Relaxed structures: Fd-3m HfW2(110) on C2/c Pd5B2(100)

2 cells of HfW2(110) on 3 of Pd5B2(100), with [1-10] along [001]; the film is strained by +2.5% and −1.5% in the plane and +0.1% along its normal. The learned potential PET-MAD placed the film on the substrate, for up to three pairs of terminations. DFT then relaxed up to 6 Å on each side of the interface, with the rest of the substrate held and the rest of the film rigid, and the same atoms of each slab alone.

The interface (24 B, 20 Hf, 60 Pd and 40 W atoms), relaxed in r2SCAN+rVV10:
144
Lattice="0 5.4769 0 -14.8881 0 0 0 0 38.4" pbc="T T F"
Pd -14.527 2.635 6.972
Pd -9.565 2.635 6.972
Pd -4.602 2.635 6.972
Pd -10.291 5.372 6.97
Pd -5.329 5.372 6.97
Pd -0.366 5.372 6.97
Pd -11.996 1.833 8.102
Pd -7.033 1.833 8.102
Pd -2.071 1.833 8.102
Pd -12.818 4.571 8.102
Pd -7.856 4.571 8.102
Pd -2.893 4.571 8.102
B -13.949 0.979 8.245
B -8.987 0.979 8.245
B -4.024 0.979 8.245
B -10.864 3.718 8.245
B -5.901 3.718 8.245
B -0.939 3.718 8.245
Pd -14.567 2.498 9.624
Pd -9.604 2.498 9.624
Pd -4.641 2.498 9.624
Pd -10.243 5.237 9.623
Pd -5.28 5.237 9.623
Pd -0.318 5.237 9.623
Pd -12.733 0.609 10.539
Pd -7.77 0.609 10.539
Pd -2.808 0.609 10.539
Pd -12.079 3.349 10.538
Pd -7.116 3.349 10.538
Pd -2.153 3.349 10.538
B -13.418 2.194 11.765
B -8.455 2.194 11.765
B -3.493 2.194 11.765
B -11.398 4.932 11.772
B -6.435 4.932 11.772
B -1.472 4.932 11.772
Pd -10.384 1.353 12.02
Pd -5.422 1.353 12.02
Pd -0.459 1.353 12.02
Pd -14.429 4.092 12.02
Pd -9.466 4.092 12.02
Pd -4.504 4.092 12.02
Pd -12.754 0.573 13.24
Pd -7.791 0.573 13.24
Pd -2.829 0.573 13.24
Pd -12.059 3.311 13.24
Pd -7.097 3.311 13.24
Pd -2.134 3.311 13.24
Pd -9.514 2.495 14.342
Pd -5.375 5.235 14.341
Pd -4.466 2.57 14.357
Pd -10.421 5.307 14.359
Pd -14.465 2.551 14.499
Pd -0.421 5.29 14.507
B -6.391 1.647 14.576
B -1.481 1.708 14.638
B -13.404 4.443 14.632
B -8.495 4.384 14.576
B -11.487 1.702 14.78
B -3.4 4.444 14.776
Pd -7.816 0.47 15.895
Pd -7.07 3.209 15.895
Pd -12.842 0.468 15.971
Pd -2.047 3.214 15.971
Pd -2.555 0.486 16.111
Pd -12.333 3.22 16.112
Pd -5.234 1.276 16.542
Pd -9.651 4.009 16.543
Pd -10.339 1.358 16.796
Pd -4.55 4.1 16.793
Pd -14.828 1.944 17.317
Pd -0.064 4.684 17.346
B -8.838 0.262 17.82
B -6.038 2.997 17.825
B -3.834 0.369 17.851
B -11.051 3.108 17.857
Pd -7.082 1.141 18.505
Pd -7.79 3.882 18.502
Pd -12.423 1.827 18.711
Pd -2.47 4.561 18.711
Pd -4.415 2.14 18.851
Pd -10.452 4.878 18.854
B -14.822 0.615 19.017
B -0.007 3.323 19.016
W -1.686 1.952 19.526
W -9.53 2.074 19.451
W -13.17 4.691 19.526
W -5.339 4.812 19.456
W -3.632 0.643 20.936
Hf -6.483 2.156 20.948
W -11.228 3.381 20.938
W -11.244 0.682 20.98
Hf -13.997 2.002 20.986
W -3.616 3.418 20.98
Hf -0.861 4.74 20.97
Hf -8.377 4.895 20.95
W -1.819 2.016 22.224
W -9.303 2.084 22.192
W -13.04 4.754 22.226
W -5.556 4.822 22.193
W -14.877 0.662 23.6
W -7.426 0.71 23.555
Hf -12.084 2.044 23.589
Hf -4.631 2.055 23.573
W -14.871 3.401 23.601
W -7.433 3.448 23.555
Hf -10.227 4.794 23.573
Hf -2.774 4.782 23.587
W -9.29 2.051 24.915
W -1.846 2.051 24.915
W -13.013 4.79 24.915
W -5.569 4.79 24.915
W -11.151 0.681 26.251
W -3.707 0.681 26.251
Hf -13.941 2.052 26.251
Hf -6.497 2.052 26.251
W -11.151 3.42 26.25
W -3.706 3.42 26.25
Hf -8.36 4.79 26.252
Hf -0.916 4.79 26.252
W -9.282 2.051 27.571
W -1.838 2.051 27.571
W -13.016 4.79 27.573
W -5.572 4.79 27.573
W -14.87 0.682 28.938
W -7.426 0.682 28.938
Hf -12.041 2.05 28.923
Hf -4.597 2.05 28.923
W -14.87 3.42 28.939
W -7.426 3.42 28.939
Hf -10.257 4.789 28.923
Hf -2.812 4.789 28.923
W -9.283 2.052 30.323
W -1.839 2.052 30.323
W -13.007 4.79 30.33
W -5.563 4.79 30.33
Hf -13.878 2.053 31.394
Hf -6.434 2.053 31.394
Hf -8.413 4.791 31.393
Hf -0.969 4.791 31.393
W -11.146 0.684 31.471
W -3.702 0.684 31.471
W -11.144 3.417 31.472
W -3.7 3.417 31.472

The strained slab of Fd-3m HfW2(110) alone (20 Hf and 40 W atoms), relaxed in r2SCAN+rVV10:
60
Lattice="0 5.4769 0 -14.8881 0 0 0 0 25.6" pbc="T T F"
W -9.187 2.063 6.941
W -1.743 2.065 6.942
W -13.098 4.802 6.942
W -5.654 4.803 6.942
W -11.143 0.695 8.036
W -3.699 0.696 8.036
W -11.143 3.434 8.037
W -3.698 3.434 8.037
Hf -13.936 2.065 8.164
Hf -6.492 2.065 8.163
Hf -8.35 4.804 8.164
Hf -0.906 4.804 8.164
W -9.276 2.065 9.413
W -1.832 2.065 9.413
W -13.009 4.803 9.414
W -5.565 4.803 9.413
W -14.865 0.696 10.79
W -7.421 0.696 10.79
Hf -12.07 2.065 10.754
Hf -4.625 2.065 10.754
W -14.865 3.434 10.79
W -7.421 3.434 10.79
Hf -10.217 4.803 10.754
Hf -2.773 4.804 10.754
W -9.282 2.065 12.1
W -1.837 2.065 12.1
W -13.004 4.804 12.1
W -5.56 4.804 12.1
W -11.143 0.695 13.436
W -3.699 0.695 13.436
Hf -13.933 2.066 13.436
Hf -6.489 2.066 13.436
W -11.142 3.434 13.435
W -3.698 3.434 13.435
Hf -8.352 4.804 13.437
Hf -0.908 4.804 13.437
W -9.273 2.065 14.756
W -1.829 2.065 14.756
W -13.008 4.804 14.758
W -5.564 4.804 14.758
W -14.862 0.696 16.123
W -7.418 0.696 16.123
Hf -12.033 2.064 16.108
Hf -4.589 2.064 16.108
W -14.862 3.434 16.124
W -7.418 3.434 16.124
Hf -10.248 4.803 16.108
Hf -2.804 4.803 16.108
W -9.274 2.066 17.508
W -1.83 2.066 17.508
W -12.998 4.804 17.515
W -5.554 4.804 17.515
Hf -13.87 2.067 18.579
Hf -6.426 2.067 18.579
Hf -8.405 4.804 18.578
Hf -0.961 4.804 18.578
W -11.137 0.698 18.656
W -3.693 0.698 18.656
W -11.135 3.431 18.657
W -3.691 3.431 18.657

The interface (24 B, 20 Hf, 60 Pd and 40 W atoms), relaxed in r2SCAN+rVV10:
144
Lattice="0 5.4769 0 -14.8881 0 0 0 0 38.4" pbc="T T F"
Pd -14.527 2.635 6.521
Pd -9.565 2.635 6.521
Pd -4.602 2.635 6.521
Pd -10.291 5.372 6.519
Pd -5.329 5.372 6.519
Pd -0.366 5.372 6.519
Pd -11.996 1.833 7.651
Pd -7.033 1.833 7.651
Pd -2.071 1.833 7.651
Pd -12.818 4.571 7.651
Pd -7.856 4.571 7.651
Pd -2.893 4.571 7.651
B -13.949 0.979 7.794
B -8.987 0.979 7.794
B -4.024 0.979 7.794
B -10.864 3.718 7.795
B -5.901 3.718 7.795
B -0.939 3.718 7.795
Pd -14.567 2.498 9.173
Pd -9.604 2.498 9.173
Pd -4.641 2.498 9.173
Pd -10.243 5.237 9.172
Pd -5.28 5.237 9.172
Pd -0.318 5.237 9.172
Pd -12.733 0.609 10.088
Pd -7.77 0.609 10.088
Pd -2.808 0.609 10.088
Pd -12.079 3.349 10.087
Pd -7.116 3.349 10.087
Pd -2.153 3.349 10.087
B -13.418 2.194 11.315
B -8.455 2.194 11.315
B -3.493 2.194 11.315
B -11.398 4.932 11.321
B -6.435 4.932 11.321
B -1.472 4.932 11.321
Pd -10.384 1.353 11.569
Pd -5.422 1.353 11.569
Pd -0.459 1.353 11.569
Pd -14.429 4.092 11.569
Pd -9.466 4.092 11.569
Pd -4.504 4.092 11.569
Pd -12.754 0.573 12.79
Pd -7.791 0.573 12.79
Pd -2.829 0.573 12.79
Pd -12.059 3.311 12.79
Pd -7.097 3.311 12.79
Pd -2.134 3.311 12.79
Pd -4.549 2.498 13.986
Pd -14.366 2.556 14.018
Pd -0.396 5.242 14.019
Pd -5.475 5.292 14.019
B -11.403 1.694 14.138
Pd -9.5 2.543 14.085
B -8.418 4.44 14.143
Pd -10.336 5.284 14.102
B -1.417 1.663 14.151
B -3.546 4.402 14.241
B -13.336 4.421 14.319
B -6.483 1.683 14.368
Pd -2.872 0.559 15.45
Pd -11.873 3.313 15.448
Pd -2.014 3.284 15.435
Pd -12.617 0.539 15.481
Pd -7.96 0.584 15.488
Pd -7.247 3.28 15.505
Pd -0.272 1.312 16.296
Pd -4.582 4.037 16.26
Pd -5.495 1.447 16.676
Pd -14.279 4.145 16.781
Pd -10.223 0.568 17.046
Pd -9.621 3.354 17.067
B -1.122 3.048 17.339
B -3.902 0.228 17.374
Pd -12.702 2.09 17.621
Pd -6.907 4.831 17.6
Pd -1.877 4.916 17.819
Pd -3.042 2.091 17.85
B -13.744 0.297 18.067
B -6.054 2.943 18.109
B -10.686 2.055 18.375
B -8.856 4.888 18.361
W -7.921 1.793 18.556
Pd -12.061 4.598 18.648
W -0.419 1.653 18.898
Pd -4.523 4.351 18.904
W -9.863 0.502 20.018
W -9.807 3.276 19.994
Hf -5.217 1.728 20.11
Hf -14.516 4.522 20.136
W -2.457 0.455 20.178
Hf -12.593 1.796 20.213
W -2.401 3.205 20.184
Hf -7.057 4.487 20.212
W -7.97 1.797 21.351
W -11.66 4.552 21.389
W -0.523 1.81 21.474
W -4.226 4.527 21.51
Hf -10.737 1.81 22.742
Hf -8.924 4.547 22.737
W -13.542 0.43 22.772
W -6.126 0.422 22.767
Hf -3.331 1.807 22.78
W -13.524 3.181 22.769
W -6.128 3.151 22.763
Hf -1.459 4.544 22.789
W -7.982 1.8 24.087
W -0.51 1.805 24.121
W -11.678 4.545 24.105
W -4.263 4.539 24.143
W -9.829 0.433 25.446
W -2.385 0.433 25.446
Hf -12.619 1.803 25.446
Hf -5.175 1.803 25.446
W -9.828 3.172 25.445
W -2.384 3.172 25.445
Hf -14.482 4.542 25.447
Hf -7.038 4.542 25.447
W -7.962 1.802 26.766
W -0.517 1.802 26.766
W -11.681 4.541 26.774
W -4.237 4.541 26.774
W -13.524 0.418 28.106
W -6.08 0.418 28.106
W -13.524 3.184 28.109
W -6.08 3.184 28.109
Hf -8.931 4.541 28.133
Hf -1.487 4.541 28.133
Hf -10.754 1.802 28.154
Hf -3.31 1.802 28.154
W -7.958 1.803 29.396
W -0.514 1.803 29.396
W -11.683 4.54 29.57
W -4.239 4.54 29.57
Hf -12.68 1.805 30.651
Hf -5.236 1.805 30.651
Hf -14.558 4.541 30.669
Hf -7.114 4.541 30.669
W -9.837 0.405 30.78
W -2.393 0.405 30.78
W -9.834 3.199 30.785
W -2.39 3.199 30.785
W -7.949 1.802 31.858
W -0.505 1.802 31.858

The strained slab of Fd-3m HfW2(110) alone (20 Hf and 40 W atoms), relaxed in r2SCAN+rVV10:
60
Lattice="0 5.4769 0 -14.8881 0 0 0 0 25.92" pbc="T T F"
W -7.933 1.794 6.529
W -0.489 1.793 6.529
W -9.844 0.404 7.635
W -2.4 0.404 7.635
W -9.844 3.183 7.633
W -2.4 3.183 7.633
Hf -12.652 1.794 7.728
Hf -5.208 1.794 7.728
Hf -14.551 4.532 7.74
Hf -7.107 4.532 7.74
W -11.655 4.532 8.882
W -4.211 4.532 8.882
W -7.983 1.794 8.994
W -0.539 1.794 8.994
W -13.537 0.419 10.298
W -6.093 0.419 10.298
Hf -10.756 1.793 10.273
Hf -3.312 1.793 10.273
W -13.537 3.168 10.298
W -6.093 3.168 10.298
Hf -8.915 4.532 10.29
Hf -1.471 4.532 10.29
W -7.961 1.794 11.645
W -0.517 1.793 11.645
W -11.679 4.532 11.623
W -4.235 4.532 11.623
W -9.821 0.424 12.962
W -2.377 0.424 12.962
Hf -12.611 1.794 12.962
Hf -5.167 1.794 12.962
W -9.82 3.163 12.961
W -2.376 3.163 12.961
Hf -14.474 4.532 12.963
Hf -7.03 4.532 12.963
W -7.953 1.793 14.282
W -0.509 1.793 14.282
W -11.673 4.531 14.29
W -4.229 4.531 14.29
W -13.516 0.409 15.623
W -6.072 0.409 15.623
W -13.516 3.175 15.625
W -6.072 3.175 15.625
Hf -8.923 4.532 15.65
Hf -1.479 4.532 15.65
Hf -10.746 1.792 15.671
Hf -3.302 1.792 15.671
W -7.95 1.794 16.912
W -0.506 1.794 16.912
W -11.675 4.531 17.087
W -4.231 4.531 17.087
Hf -12.672 1.795 18.167
Hf -5.228 1.795 18.167
Hf -14.55 4.532 18.185
Hf -7.106 4.532 18.185
W -9.829 0.396 18.296
W -2.385 0.396 18.296
W -9.826 3.19 18.301
W -2.382 3.19 18.301
W -7.941 1.792 19.374
W -0.497 1.792 19.374

The interface (24 B, 20 Hf, 60 Pd and 40 W atoms), relaxed in r2SCAN+rVV10:
144
Lattice="0 5.4769 0 -14.8881 0 0 0 0 38.4" pbc="T T F"
Pd -12.801 0.616 6.932
Pd -7.839 0.616 6.932
Pd -2.876 0.616 6.932
Pd -12.035 3.353 6.933
Pd -7.073 3.353 6.933
Pd -2.11 3.353 6.933
Pd -10.354 1.389 8.195
Pd -5.391 1.389 8.195
Pd -0.428 1.389 8.195
B -13.374 2.244 8.159
B -8.412 2.244 8.159
B -3.449 2.244 8.159
Pd -14.478 4.127 8.197
Pd -9.516 4.127 8.197
Pd -4.553 4.127 8.197
B -11.458 4.983 8.155
B -6.495 4.983 8.155
B -1.532 4.983 8.155
Pd -12.744 0.597 9.579
Pd -7.781 0.597 9.579
Pd -2.818 0.597 9.579
Pd -12.079 3.335 9.581
Pd -7.116 3.335 9.581
Pd -2.153 3.335 9.581
Pd -14.457 2.566 10.714
Pd -9.494 2.566 10.714
Pd -4.532 2.566 10.714
Pd -10.361 5.304 10.713
Pd -5.398 5.304 10.713
Pd -0.435 5.304 10.713
B -11.391 1.701 11.053
B -6.428 1.701 11.053
B -1.465 1.701 11.053
B -13.427 4.441 11.053
B -8.464 4.441 11.053
B -3.502 4.441 11.053
Pd -12.761 0.561 12.249
Pd -7.799 0.561 12.249
Pd -2.836 0.561 12.249
Pd -12.052 3.299 12.249
Pd -7.089 3.299 12.249
Pd -2.127 3.299 12.249
Pd -10.28 1.381 13.2
Pd -5.317 1.381 13.2
Pd -0.355 1.381 13.2
Pd -14.533 4.12 13.2
Pd -9.571 4.12 13.2
Pd -4.608 4.12 13.2
B -1.148 3.044 14.262
B -8.806 0.208 14.364
B -3.923 0.269 14.371
B -10.968 2.938 14.434
B -13.929 0.197 14.493
Pd -6.836 4.923 14.537
Pd -7.822 2.117 14.62
Pd -12.995 2.181 14.605
B -5.847 2.985 14.594
Pd -11.917 4.87 14.644
Pd -2.017 4.931 14.645
Pd -3.008 2.143 14.734
Pd -10.162 1.324 15.882
Pd -0.596 1.53 15.945
Pd -9.458 4.109 15.875
Pd -4.401 4.169 15.859
Pd -14.808 4.239 16.143
Pd -4.824 1.26 16.626
B -13.787 2.542 16.621
Pd -12.953 0.568 16.822
B -8.513 2.301 16.834
Pd -6.769 3.392 16.753
Pd -7.489 0.477 16.926
Pd -11.881 3.148 16.92
B -11.034 5.109 16.939
B -3.706 2.838 17.296
B -0.217 0.355 17.639
Pd -2.301 0.304 17.912
Pd -1.928 3.053 18.302
B -5.879 0.488 18.422
Pd -9.761 0.482 18.462
Pd -9.528 3.238 18.469
Pd -4.667 4.3 18.624
Pd -14.179 2.072 18.708
Pd -7.057 2.122 18.966
Pd -12.219 4.73 18.969
W -4.05 1.694 19.405
W -0.162 4.724 19.53
W -11.511 2.001 19.647
W -7.646 4.766 19.556
Hf -3.003 4.621 20.843
W -5.81 0.515 20.904
Hf -1.213 1.889 20.87
W -13.314 0.606 21.015
Hf -8.666 1.94 21.044
W -13.296 3.329 21.026
W -5.796 3.271 20.974
Hf -10.47 4.697 21.04
W -3.938 1.887 22.186
W -7.683 4.662 22.247
W -0.291 4.669 22.22
W -11.419 1.94 22.281
W -2.119 0.541 23.575
W -9.546 0.56 23.621
Hf -14.231 1.925 23.61
Hf -6.743 1.921 23.6
W -9.549 3.302 23.623
W -2.119 3.277 23.566
Hf -4.881 4.645 23.579
Hf -12.362 4.67 23.63
W -11.415 1.92 24.934
W -3.971 1.92 24.934
W -7.694 4.659 24.935
W -0.25 4.659 24.935
W -13.276 0.551 26.27
W -5.832 0.551 26.27
Hf -8.622 1.921 26.27
Hf -1.178 1.921 26.27
W -13.275 3.289 26.27
W -5.831 3.289 26.27
Hf -10.485 4.659 26.271
Hf -3.041 4.659 26.271
W -11.407 1.921 27.59
W -3.963 1.921 27.59
W -7.697 4.659 27.592
W -0.253 4.659 27.592
Hf -14.166 1.92 28.942
Hf -6.722 1.92 28.942
Hf -12.382 4.658 28.942
Hf -4.937 4.658 28.942
W -9.551 0.551 28.957
W -2.107 0.551 28.957
W -9.551 3.289 28.958
W -2.107 3.289 28.958
W -11.407 1.921 30.342
W -3.963 1.921 30.342
W -7.688 4.659 30.349
W -0.244 4.659 30.349
Hf -8.559 1.922 31.413
Hf -1.115 1.922 31.413
Hf -10.538 4.66 31.412
Hf -3.094 4.66 31.412
W -13.271 0.553 31.49
W -5.827 0.553 31.49
W -13.269 3.287 31.492
W -5.825 3.287 31.492
